Relaxed structures from a DFT study of SiH2Cl adsorbed on Si-terminated CoSi2(111) precovered with 5.4 SiCl per nm²

They can include metastable forms and reference structures, such as a clean host or a free molecule. Learned potentials proposed many of the starting structures, and made any amorphous part.

A slab (Cl7Co36H2Si79), relaxed in rev-vdW-DF2 with the first 54 atoms held:
124
Lattice="11.3475 0 0 -5.6737 9.8272 0 0 0 27.5" pbc="T T F"
Si 0 2.184 6
Si 3.783 2.184 6
Si 7.565 2.184 6
Si -1.891 5.46 6
Si 1.891 5.46 6
Si 5.674 5.46 6
Si -3.782 8.735 6
Si 0 8.735 6
Si 3.783 8.735 6
Co 1.891 1.092 6.772
Co 5.674 1.092 6.772
Co 9.456 1.092 6.772
Co 0 4.368 6.772
Co 3.783 4.368 6.772
Co 7.565 4.368 6.772
Co -1.891 7.643 6.772
Co 1.891 7.643 6.772
Co 5.674 7.643 6.772
Si 0 0 7.544
Si 3.783 0 7.544
Si 7.565 0 7.544
Si -1.891 3.276 7.544
Si 1.891 3.276 7.544
Si 5.674 3.276 7.544
Si -3.783 6.552 7.544
Si 0 6.552 7.544
Si 3.783 6.552 7.544
Si 1.891 1.092 9.088
Si 5.674 1.092 9.088
Si 9.456 1.092 9.088
Si 0 4.368 9.088
Si 3.783 4.368 9.088
Si 7.565 4.368 9.088
Si -1.891 7.643 9.088
Si 1.891 7.643 9.088
Si 5.674 7.643 9.088
Co 0 0 9.861
Co 3.783 0 9.861
Co 7.565 0 9.861
Co -1.891 3.276 9.861
Co 1.891 3.276 9.861
Co 5.674 3.276 9.861
Co -3.783 6.552 9.861
Co 0 6.552 9.861
Co 3.783 6.552 9.861
Si 0 2.184 10.633
Si 3.783 2.184 10.633
Si 7.565 2.184 10.633
Si -1.891 5.46 10.633
Si 1.891 5.46 10.633
Si 5.674 5.46 10.633
Si -3.782 8.735 10.633
Si 0 8.735 10.633
Si 3.783 8.735 10.633
Si 0.003 0.007 12.177
Si 3.78 0.008 12.168
Si 7.557 0.007 12.176
Si -1.894 3.281 12.179
Si 1.882 3.268 12.173
Si 5.676 3.269 12.175
Si -3.781 6.551 12.174
Si -0.008 6.55 12.173
Si 3.78 6.555 12.183
Co 1.886 5.452 12.947
Co 5.672 5.451 12.946
Co -3.776 8.743 12.943
Co -0.01 8.741 12.942
Co 3.781 8.751 12.934
Co -0.009 2.183 12.974
Co 3.779 2.185 12.964
Co 7.57 2.183 12.971
Co -1.893 5.457 12.974
Si 1.889 1.096 13.724
Si 5.666 1.096 13.719
Si 9.451 1.092 13.746
Si -0.003 4.37 13.729
Si 3.777 4.368 13.72
Si 7.559 4.37 13.725
Si -1.896 7.648 13.714
Si 1.887 7.648 13.692
Si 5.669 7.647 13.691
Si -0.023 2.171 15.25
Si 3.768 2.191 15.235
Si 7.561 2.17 15.246
Si -1.905 5.489 15.242
Si 1.891 5.472 15.222
Si 5.646 5.474 15.223
Si -3.796 8.745 15.213
Si -0.014 8.745 15.21
Si 3.77 8.752 15.215
Co 1.887 7.658 16.009
Co 5.649 7.657 16.009
Co 1.858 1.095 16.124
Co 5.675 1.095 16.117
Co -0.007 4.377 16.117
Co 3.767 4.389 16.115
Co 7.544 4.375 16.111
Co -1.904 7.669 16.11
Co 9.44 1.077 16.208
Si 9.442 3.246 16.681
Si 1.84 3.309 16.693
Si 5.697 3.31 16.692
Si 0.073 6.616 16.721
Si 3.768 6.608 16.657
Si 7.466 6.615 16.719
Si -1.906 9.802 16.682
Si 1.868 9.777 16.65
Si 5.666 9.775 16.652
Si 2.517 1.473 18.228
Si 5.021 1.471 18.225
Si 3.769 3.651 18.221
Si -0.653 4.762 18.212
Si 8.179 4.759 18.209
Si -1.91 6.916 18.198
Si 9.441 1.094 18.523
H -0.708 1.769 19.114
H 8.249 1.779 19.115
Cl 3.761 9.056 19.536
Cl 1.841 1.006 20.112
Cl 5.702 1 20.106
Cl 0.116 4.429 20.091
Cl 7.409 4.429 20.087
Cl 3.768 4.576 20.056
Cl -1.913 7.758 20.071

A slab (Cl7Co36H2Si79), relaxed in rev-vdW-DF2 with the first 54 atoms held:
124
Lattice="11.3475 0 0 -5.6737 9.8272 0 0 0 27.5" pbc="T T F"
Si 0 2.184 6
Si 3.783 2.184 6
Si 7.565 2.184 6
Si -1.891 5.46 6
Si 1.891 5.46 6
Si 5.674 5.46 6
Si -3.782 8.735 6
Si 0 8.735 6
Si 3.783 8.735 6
Co 1.891 1.092 6.772
Co 5.674 1.092 6.772
Co 9.456 1.092 6.772
Co 0 4.368 6.772
Co 3.783 4.368 6.772
Co 7.565 4.368 6.772
Co -1.891 7.643 6.772
Co 1.891 7.643 6.772
Co 5.674 7.643 6.772
Si 0 0 7.544
Si 3.783 0 7.544
Si 7.565 0 7.544
Si -1.891 3.276 7.544
Si 1.891 3.276 7.544
Si 5.674 3.276 7.544
Si -3.783 6.552 7.544
Si 0 6.552 7.544
Si 3.783 6.552 7.544
Si 1.891 1.092 9.088
Si 5.674 1.092 9.088
Si 9.456 1.092 9.088
Si 0 4.368 9.088
Si 3.783 4.368 9.088
Si 7.565 4.368 9.088
Si -1.891 7.643 9.088
Si 1.891 7.643 9.088
Si 5.674 7.643 9.088
Co 0 0 9.861
Co 3.783 0 9.861
Co 7.565 0 9.861
Co -1.891 3.276 9.861
Co 1.891 3.276 9.861
Co 5.674 3.276 9.861
Co -3.783 6.552 9.861
Co 0 6.552 9.861
Co 3.783 6.552 9.861
Si 0 2.184 10.633
Si 3.783 2.184 10.633
Si 7.565 2.184 10.633
Si -1.891 5.46 10.633
Si 1.891 5.46 10.633
Si 5.674 5.46 10.633
Si -3.782 8.735 10.633
Si 0 8.735 10.633
Si 3.783 8.735 10.633
Si 3.778 0.009 12.172
Si 7.564 0.015 12.172
Si 1.895 3.276 12.175
Si 5.668 3.28 12.178
Si 9.447 3.269 12.174
Si 3.796 6.546 12.177
Si -0.005 6.552 12.183
Si 7.554 6.552 12.178
Si 5.663 9.821 12.168
Co -0.003 2.174 12.932
Co -1.91 5.452 12.938
Co 1.901 5.463 12.946
Co -3.796 8.737 12.942
Co 0.001 8.748 12.945
Co 3.786 2.189 12.975
Co 7.557 2.197 12.978
Co 5.685 5.454 12.992
Co 3.776 8.732 12.956
Si 1.888 1.096 13.709
Si 5.669 1.097 13.736
Si 9.45 1.09 13.707
Si -0.005 4.368 13.686
Si 3.783 4.371 13.736
Si -1.9 7.645 13.685
Si 1.883 7.647 13.712
Si 5.664 7.646 13.726
Si 7.566 4.372 13.765
Si -0.01 2.183 15.195
Si 3.76 2.189 15.247
Si -1.904 5.465 15.218
Si 1.868 5.472 15.221
Si -0.02 8.735 15.22
Si 3.758 8.734 15.223
Si -3.799 8.751 15.207
Si 7.556 2.215 15.257
Si 5.704 5.47 15.28
Co -0.016 4.37 16
Co -1.908 7.638 15.992
Co 1.862 1.091 16.097
Co 5.656 1.105 16.131
Co 9.435 1.101 16.087
Co 3.778 4.383 16.123
Co 1.852 7.644 16.103
Co 5.656 7.651 16.122
Co 7.602 4.387 16.245
Si -1.829 3.265 16.633
Si -0.059 6.531 16.642
Si 0.013 0.034 16.667
Si 7.502 0.027 16.681
Si 1.793 3.325 16.712
Si 5.714 3.315 16.734
Si 3.75 6.517 16.685
Si -3.781 6.653 16.726
Si -1.914 9.723 16.725
Si 9.419 0.379 18.198
Si 2.491 1.457 18.189
Si 4.982 1.457 18.223
Si 3.735 3.632 18.219
Si 2.478 8.018 18.206
Si 4.977 8.047 18.218
Si 8.09 4.896 18.365
H -3.738 6.522 18.412
H -1.898 5.258 18.874
Cl 9.398 1.303 20.038
Cl 7.057 4.222 20.028
Cl 5.66 0.93 20.092
Cl 1.727 1.043 20.055
Cl 3.551 4.484 20.083
Cl 1.682 7.581 20.052
Cl 5.679 7.641 20.112
